Relaxed structures: Fm-3m NaCl(100) on I4/mmm K2HgO2(001)

5 cells of NaCl(100) on 5 of K2HgO2(001), with [03-1] along [2-10]; the film is strained by −1.8% and −1.8% in the plane and +0.9% along its normal. The learned potential PET-MAD placed the film on the substrate, for up to three pairs of terminations. DFT then relaxed up to 6 Å on each side of the interface, with the rest of the substrate held and the rest of the film rigid, and the same atoms of each slab alone.

The interface (35 Cl, 15 Hg, 30 K, 35 Na and 30 O atoms), relaxed in r2SCAN+rVV10:
145
Lattice="3.856 7.7119 0 -7.7119 3.856 0 0 0 51.84" pbc="T T F"
K -1.921 1.931 6.568
K -5.777 5.787 6.568
K -1.921 5.787 6.568
K 1.935 5.787 6.568
K -1.921 9.643 6.568
O -7.704 3.859 6.989
O -3.848 3.859 6.989
O 0.008 3.859 6.989
O -3.848 7.715 6.989
O 0.008 7.715 6.989
Hg -7.708 3.859 8.964
Hg -3.852 3.859 8.964
Hg 0.004 3.859 8.964
Hg -3.852 7.715 8.964
Hg 0.004 7.715 8.964
O -3.861 3.855 10.934
O -0.005 3.855 10.934
O -3.861 7.711 10.934
O -0.005 7.711 10.934
O 3.851 7.711 10.934
K -1.928 1.928 11.32
K -5.784 5.784 11.32
K -1.928 5.784 11.32
K 1.928 5.784 11.32
K -1.928 9.64 11.32
K 0 0 13.559
K -3.856 3.856 13.559
K 0 3.856 13.559
K -3.856 7.712 13.559
K 0 7.712 13.559
O -1.928 1.928 13.95
O -5.784 5.784 13.95
O -1.928 5.784 13.95
O 1.928 5.784 13.95
O -1.928 9.64 13.95
Hg -1.928 1.928 15.937
Hg -5.784 5.784 15.937
Hg -1.928 5.784 15.937
Hg 1.928 5.784 15.937
Hg -1.928 9.64 15.937
O -1.928 1.928 17.923
O -5.784 5.784 17.923
O -1.928 5.784 17.923
O 1.928 5.784 17.923
O -1.928 9.64 17.923
K 0 0 18.314
K -3.856 3.856 18.314
K 0 3.856 18.314
K -3.856 7.712 18.314
K 0 7.712 18.314
K -1.928 1.928 20.553
K -5.784 5.784 20.553
K -1.928 5.784 20.553
K 1.928 5.784 20.553
K -1.928 9.64 20.553
O -3.857 3.86 20.906
O -3.855 7.708 20.905
O 0.004 7.713 20.905
O 3.852 7.711 20.906
O -0.001 3.856 21.201
Hg -3.854 3.845 22.874
Hg -7.707 3.86 22.873
Hg -3.866 7.719 22.872
Hg -0.013 7.704 22.872
Hg -0.004 3.855 23.168
O 0.009 0.019 24.838
O -3.842 3.834 24.838
O -3.888 7.725 24.837
O -0.026 7.684 24.837
O -0.008 3.854 25.166
K -1.935 9.636 25.227
K -1.955 1.863 25.284
K -5.732 5.76 25.285
K -1.999 5.8 25.282
K 1.941 5.842 25.283
Na -0.001 3.866 27.448
Cl -0.385 1.19 28.273
Cl -2.678 4.257 28.274
Cl 0.389 6.549 28.272
Cl -5.031 7.339 28.271
Cl -1.926 9.654 28.408
Na -5.376 4.633 28.518
Na 3.095 6.203 28.514
Na -2.331 6.964 28.515
Na 0.764 9.249 28.518
Na -0.369 1.219 31.148
Na -2.65 4.243 31.148
Na 0.374 6.522 31.147
Na -5.058 7.356 31.146
Cl 0.002 3.871 31.223
Cl -5.372 4.637 31.214
Cl 3.092 6.209 31.213
Cl -2.336 6.961 31.213
Cl 0.768 9.245 31.214
Na -1.926 9.655 31.233
Cl -0.384 1.172 34.002
Na -3.083 1.558 34.002
Na 0.002 3.871 34.002
Cl -2.697 4.257 34.002
Na -5.396 4.642 34.002
Na 3.087 6.185 34.002
Cl 0.388 6.57 34.002
Na -2.312 6.956 34.002
Cl -5.011 7.341 34.002
Cl -1.926 9.655 34.002
Na -0.384 1.172 36.804
Cl -3.083 1.558 36.804
Cl 0.002 3.871 36.804
Na -2.697 4.257 36.804
Cl -5.396 4.642 36.804
Cl 3.087 6.185 36.804
Na 0.388 6.57 36.804
Cl -2.312 6.956 36.804
Na -5.011 7.341 36.804
Na -1.926 9.655 36.804
Cl -0.384 1.172 39.605
Na -3.083 1.558 39.605
Na 0.002 3.871 39.605
Cl -2.697 4.257 39.605
Na -5.396 4.642 39.605
Na 3.087 6.185 39.605
Cl 0.388 6.57 39.605
Na -2.312 6.956 39.605
Cl -5.011 7.341 39.605
Cl -1.926 9.655 39.605
Na -0.372 1.178 42.423
Cl -3.078 1.559 42.392
Cl 0.007 3.872 42.392
Na -2.686 4.263 42.423
Cl -5.391 4.644 42.392
Cl 3.092 6.186 42.392
Na 0.399 6.576 42.423
Cl -2.306 6.957 42.392
Na -4.999 7.348 42.423
Na -1.914 9.661 42.423
Na -3.077 1.559 45.148
Na 0.008 3.873 45.148
Na -5.391 4.644 45.148
Na 3.092 6.186 45.148
Na -2.306 6.958 45.148
Cl -0.378 1.172 45.261
Cl -2.692 4.257 45.261
Cl 0.393 6.57 45.261
Cl -5.006 7.342 45.261
Cl -1.921 9.655 45.261

The strained slab of Fm-3m NaCl(100) alone (35 Cl and 35 Na atoms), relaxed in r2SCAN+rVV10:
70
Lattice="3.856 7.7119 0 -7.7119 3.856 0 0 0 30.24" pbc="T T F"
Cl -0.382 1.169 6.667
Cl -2.697 4.253 6.668
Cl 0.388 6.567 6.667
Cl -5.009 7.339 6.667
Cl -1.925 9.652 6.667
Na -3.081 1.556 6.781
Na 0.003 3.869 6.785
Na -5.396 4.641 6.78
Na 3.089 6.184 6.781
Na -2.311 6.955 6.781
Na -0.383 1.172 9.491
Cl -3.084 1.554 9.53
Cl 0.001 3.867 9.527
Na -2.696 4.254 9.488
Cl -5.398 4.639 9.529
Cl 3.085 6.181 9.53
Na 0.386 6.565 9.487
Cl -2.313 6.952 9.529
Na -5.014 7.34 9.488
Na -1.927 9.653 9.493
Cl -0.388 1.17 12.315
Na -3.088 1.556 12.315
Na -0.003 3.869 12.315
Cl -2.702 4.255 12.315
Na -5.401 4.64 12.315
Na 3.082 6.183 12.315
Cl 0.383 6.568 12.315
Na -2.316 6.954 12.315
Cl -5.016 7.34 12.315
Cl -1.931 9.653 12.315
Na -0.388 1.17 15.116
Cl -3.088 1.556 15.116
Cl -0.003 3.869 15.116
Na -2.702 4.255 15.116
Cl -5.401 4.64 15.116
Cl 3.082 6.183 15.116
Na 0.383 6.568 15.116
Cl -2.316 6.954 15.116
Na -5.016 7.34 15.116
Na -1.931 9.653 15.116
Cl -0.388 1.17 17.917
Na -3.088 1.556 17.917
Na -0.003 3.869 17.917
Cl -2.702 4.255 17.917
Na -5.401 4.64 17.917
Na 3.082 6.183 17.917
Cl 0.383 6.568 17.917
Na -2.316 6.954 17.917
Cl -5.016 7.34 17.917
Cl -1.931 9.653 17.917
Na -0.377 1.176 20.735
Cl -3.082 1.557 20.704
Cl 0.002 3.87 20.704
Na -2.69 4.261 20.735
Cl -5.396 4.642 20.704
Cl 3.087 6.184 20.704
Na 0.394 6.574 20.735
Cl -2.311 6.955 20.704
Na -5.004 7.346 20.735
Na -1.919 9.659 20.735
Na -3.082 1.557 23.46
Na 0.003 3.871 23.46
Na -5.396 4.642 23.46
Na 3.087 6.184 23.46
Na -2.311 6.956 23.46
Cl -0.383 1.17 23.573
Cl -2.697 4.255 23.573
Cl 0.388 6.569 23.573
Cl -5.01 7.34 23.573
Cl -1.926 9.653 23.573
